Relaxed point defects in Er2CO2N2 (P-3m1)

Each is one defect in a periodic cell, named by the atoms that it adds and removes. Nearby atoms may have rearranged, and its site needn't be the most stable one. Unless it was free, the lattice is the bulk crystal's, which may come from another functional.

Zr in place of one Er atom (C9Er17N18O18Zr, charge +1), loosely relaxed in r2SCAN:
63
Lattice="5.481 -3.1645 -8.1069 0 6.329 -8.1069 5.481 3.1645 8.1069" pbc="T T T"
N 5.485 3.298 -14.966
O 5.487 1.062 -13.013
O 3.745 4.271 -13.009
O 7.214 4.266 -13.008
Er 5.483 1.053 -10.746
Er 3.652 4.216 -10.705
Er 7.316 4.217 -10.703
N 5.482 3.178 -9.332
C 5.483 -3.092 -8.092
C 3.721 -0.041 -8.092
C 7.242 -0.037 -8.091
C 1.834 3.167 -8.115
C 5.483 3.152 -8.102
C 9.13 3.164 -8.113
C 3.645 6.329 -8.102
N 3.775 -0.073 -6.859
N 7.191 -0.069 -6.858
N 5.484 3.129 -6.872
N 1.836 3.167 -6.884
N 9.129 3.164 -6.883
N 3.626 6.34 -6.872
N 7.337 6.343 -6.873
Er 3.652 2.105 -5.501
Er 7.311 2.104 -5.492
Er 1.825 5.271 -5.498
Er 5.478 5.277 -5.487
Er 9.139 5.273 -5.495
Zr 5.479 -1.058 -5.409
O 5.483 0.946 -4.906
O 1.834 1.048 -4.906
O 9.127 1.048 -4.911
O 3.648 4.216 -4.894
O 7.308 4.213 -4.896
O 5.484 7.386 -4.896
O 5.483 -1.054 -3.256
O 3.671 2.099 -3.249
O 7.295 2.098 -3.242
O 1.831 5.289 -3.242
O 5.483 5.275 -3.234
O 9.136 5.291 -3.238
Er 1.831 1.053 -2.636
Er 5.481 1.063 -2.599
Er 9.135 1.052 -2.641
Er 3.66 4.211 -2.628
Er 7.305 4.214 -2.629
Er 5.483 7.384 -2.635
N 3.666 -0.012 -1.225
N 7.294 -0.009 -1.226
N 1.821 3.164 -1.211
N 5.482 3.157 -1.233
N 9.139 3.161 -1.212
N 3.648 6.329 -1.236
N 7.313 6.332 -1.237
C 7.317 0.003 0.005
C 5.483 3.157 -0.004
N 5.484 3.155 1.227
Er 3.653 2.104 2.609
Er 7.309 2.109 2.615
Er 5.485 5.273 2.617
O 3.64 2.1 4.864
O 7.327 2.095 4.869
O 5.483 5.274 4.876
N 5.481 3.166 6.895

Zr in place of one Er atom (C9Er17N18O18Zr, charge -1), loosely relaxed in r2SCAN:
63
Lattice="5.481 -3.1645 -8.1069 0 6.329 -8.1069 5.481 3.1645 8.1069" pbc="T T T"
N 5.468 2.996 -14.967
O 3.782 4.308 -13.092
O 7.186 4.304 -13.096
O 5.483 1.02 -13.003
Er 5.48 1.07 -10.783
Er 3.683 4.224 -10.743
Er 7.279 4.227 -10.741
N 5.48 3.073 -9.313
C 1.848 3.131 -8.104
C 5.481 3.1 -8.085
C 5.489 -2.604 -7.982
N 3.646 0.015 -6.94
N 7.321 0.026 -6.937
N 1.849 3.118 -6.874
N 5.482 3.134 -6.855
N 9.115 3.115 -6.875
N 3.656 6.338 -6.851
N 7.309 6.338 -6.85
Zr 5.488 -1.288 -6.034
Er 7.288 2.05 -5.458
Er 3.677 2.052 -5.461
Er 1.787 5.27 -5.546
Er 5.481 5.286 -5.464
Er 9.177 5.272 -5.545
O 5.479 0.888 -4.937
O 1.827 1.029 -4.881
O 9.144 1.028 -4.88
O 3.662 4.198 -4.904
O 7.302 4.199 -4.906
O 5.481 7.404 -4.866
O 1.824 5.312 -3.287
O 9.135 5.31 -3.287
O 3.662 2.093 -3.227
O 7.296 2.095 -3.226
O 5.476 5.3 -3.215
O 5.48 -1.086 -3.016
Er 5.484 1.003 -2.665
Er 3.652 4.221 -2.668
Er 7.31 4.225 -2.672
Er 1.773 1.041 -2.567
Er 9.188 1.04 -2.57
Er 5.485 7.429 -2.54
N 1.84 3.222 -1.288
N 9.119 3.221 -1.29
N 3.612 0.023 -1.202
N 7.352 0.024 -1.2
N 5.482 3.182 -1.243
N 3.629 6.304 -1.227
N 7.332 6.304 -1.226
C 1.827 3.194 -0.064
C 9.132 3.194 -0.065
C 3.632 0.016 0.023
C 7.332 0.017 0.025
C 5.482 3.158 -0.015
C 3.633 6.293 0.002
N 5.483 3.133 1.218
Er 3.649 2.109 2.638
Er 7.314 2.107 2.638
Er 5.482 5.246 2.616
O 5.48 5.299 4.843
O 3.635 2.086 4.888
O 7.327 2.091 4.888
N 5.48 3.326 6.96

Zr in place of one Er atom (C9Er17N18O18Zr, charge -3), loosely relaxed in r2SCAN:
63
Lattice="5.481 -3.1645 -8.1069 0 6.329 -8.1069 5.481 3.1645 8.1069" pbc="T T T"
N 5.482 3.045 -15.063
O 3.773 4.276 -13.096
O 7.194 4.267 -13.104
O 5.476 1.044 -12.933
Er 3.691 4.238 -10.799
Er 7.276 4.238 -10.802
Er 5.487 0.964 -10.584
N 5.48 3.124 -9.299
C 4.009 -0.321 -8.061
C 6.96 -0.333 -8.06
C 1.801 3.216 -8.11
C 5.481 3.175 -8.076
C 9.16 3.216 -8.105
C 3.624 6.33 -8.09
C 7.335 6.328 -8.089
N 3.595 0.239 -6.922
N 7.36 0.242 -6.922
N 1.785 3.234 -6.881
N 9.177 3.233 -6.875
N 3.655 6.329 -6.86
N 7.306 6.327 -6.86
N 5.482 3.231 -6.845
Zr 5.478 -0.883 -6.379
Er 3.655 2.07 -5.517
Er 7.299 2.069 -5.526
Er 9.166 5.31 -5.453
Er 1.793 5.296 -5.443
Er 5.48 5.272 -5.424
O 5.478 0.968 -4.961
O 1.818 1.08 -4.862
O 9.145 1.09 -4.862
O 3.63 4.228 -4.869
O 7.338 4.228 -4.865
O 5.483 7.417 -4.923
O 3.679 2.092 -3.233
O 7.292 2.094 -3.236
O 1.809 5.29 -3.202
O 5.482 5.258 -3.186
O 9.159 5.284 -3.202
O 5.485 -1.051 -3.008
Er 5.485 1.018 -2.693
Er 5.479 7.384 -2.693
Er 1.828 1.107 -2.577
Er 9.135 1.1 -2.575
Er 3.594 4.186 -2.551
Er 7.366 4.184 -2.547
N 3.595 0.001 -1.209
N 7.362 -0.002 -1.209
N 1.864 3.099 -1.211
N 5.479 3.14 -1.22
N 9.099 3.098 -1.213
N 3.664 6.371 -1.227
N 7.297 6.368 -1.232
C 5.484 9.393 -0.078
C 5.48 3.167 0.008
N 5.481 3.191 1.236
Er 3.564 2.168 2.589
Er 7.401 2.16 2.584
Er 5.484 5.286 2.644
O 3.625 2.1 4.833
O 7.338 2.099 4.833
O 5.483 5.239 4.868
N 5.482 3.065 6.803

Zr in place of one Er atom (C9Er17N18O18Zr, charge -2, atomic moments summing to 0.7 μB), relaxed in r2SCAN:
63
Lattice="5.481 -3.1645 -8.1069 0 6.329 -8.1069 5.481 3.1645 8.1069" pbc="T T T"
N 5.362 3.01 -15.006
O 3.752 4.267 -13.058
O 7.163 4.313 -13.107
O 5.464 1.036 -12.988
Er 3.678 4.228 -10.768
Er 7.27 4.241 -10.783
Er 5.465 1.045 -10.731
N 5.498 3.092 -9.317
C 3.99 -0.164 -8.079
C 5.489 3.118 -8.09
C 9.108 3.128 -8.106
C 1.83 3.152 -8.1
C 7.32 6.338 -8.076
C 5.521 -2.678 -8.048
N 7.376 0.047 -6.957
N 3.506 -0.032 -6.888
N 1.82 3.144 -6.872
N 5.481 3.149 -6.86
N 9.103 3.11 -6.876
N 3.646 6.336 -6.857
N 7.28 6.316 -6.844
Zr 5.382 -1.184 -6.23
Er 3.663 2.032 -5.496
Er 7.292 2.067 -5.453
Er 1.754 5.312 -5.53
Er 9.16 5.285 -5.523
Er 5.481 5.281 -5.443
O 5.492 0.907 -4.968
O 1.808 1.041 -4.875
O 9.139 1.049 -4.859
O 3.639 4.209 -4.916
O 7.305 4.197 -4.874
O 5.465 7.402 -4.864
O 3.678 2.094 -3.26
O 1.819 5.313 -3.283
O 7.31 2.096 -3.207
O 5.49 5.287 -3.195
O 9.141 5.295 -3.244
O 5.467 -1.062 -2.99
Er 5.488 1.015 -2.677
Er 3.653 4.222 -2.687
Er 1.795 1.037 -2.587
Er 7.342 4.206 -2.597
Er 5.485 7.44 -2.554
Er 9.205 1.075 -2.537
N 1.879 3.211 -1.306
N 3.61 0.049 -1.207
N 7.354 0.029 -1.193
N 5.461 3.168 -1.234
N 9.217 3.18 -1.22
N 3.629 6.305 -1.228
N 7.324 6.325 -1.222
C 1.878 3.204 -0.08
C 3.626 0.029 0.019
C 5.451 3.16 -0.005
N 5.438 3.152 1.225
Er 3.615 2.114 2.647
Er 7.331 2.112 2.615
Er 5.473 5.263 2.621
O 5.503 5.292 4.837
O 3.632 2.106 4.894
O 7.329 2.096 4.877
N 5.522 3.242 6.906

Zr in place of one Er atom (C9Er17N18O18Zr, atomic moments summing to 0.7 μB), loosely relaxed in r2SCAN:
63
Lattice="5.481 -3.1645 -8.1069 0 6.329 -8.1069 5.481 3.1645 8.1069" pbc="T T T"
N 5.481 3.291 -14.976
O 5.481 1.031 -13.016
O 3.614 4.284 -13.01
O 7.351 4.279 -13.01
Er 5.484 1.071 -10.75
Er 3.652 4.215 -10.741
Er 7.308 4.22 -10.742
N 5.481 3.17 -9.344
C 5.481 -3.1 -8.103
C 3.692 -0.032 -8.109
C 7.272 -0.033 -8.109
C 5.481 3.149 -8.114
C 1.833 3.168 -8.125
N 3.725 -0.065 -6.879
N 7.241 -0.066 -6.879
N 5.482 3.131 -6.884
N 1.834 3.17 -6.896
N 9.131 3.17 -6.895
N 3.647 6.331 -6.892
N 7.318 6.33 -6.891
Er 3.668 2.09 -5.498
Er 7.292 2.084 -5.497
Er 1.803 5.301 -5.481
Er 5.483 5.268 -5.5
Er 9.159 5.306 -5.478
Zr 5.485 -1.167 -5.438
O 5.478 0.963 -4.88
O 1.834 1.062 -4.909
O 9.134 1.065 -4.908
O 3.649 4.214 -4.904
O 7.317 4.211 -4.905
O 5.48 7.382 -4.904
O 5.478 -1.05 -3.233
O 3.66 2.103 -3.243
O 7.305 2.108 -3.244
O 1.839 5.278 -3.239
O 5.478 5.276 -3.243
O 9.124 5.274 -3.238
Er 1.827 1.059 -2.642
Er 5.487 1.053 -2.628
Er 9.13 1.056 -2.64
Er 3.658 4.216 -2.644
Er 7.301 4.217 -2.646
Er 5.483 7.383 -2.64
N 5.479 3.171 -1.256
N 3.655 -0.004 -1.245
N 7.306 -0.004 -1.244
N 1.824 3.167 -1.233
N 9.138 3.167 -1.233
N 3.649 6.332 -1.248
N 7.312 6.331 -1.249
C 3.651 -0.001 -0.014
C 7.313 -0.002 -0.013
C 5.481 3.175 -0.027
C 3.649 6.333 -0.017
N 5.483 3.178 1.202
Er 3.668 2.129 2.599
Er 7.292 2.125 2.597
Er 5.484 5.279 2.601
O 3.664 2.118 4.877
O 7.298 2.121 4.878
O 5.477 5.277 4.876
N 5.481 3.159 6.887
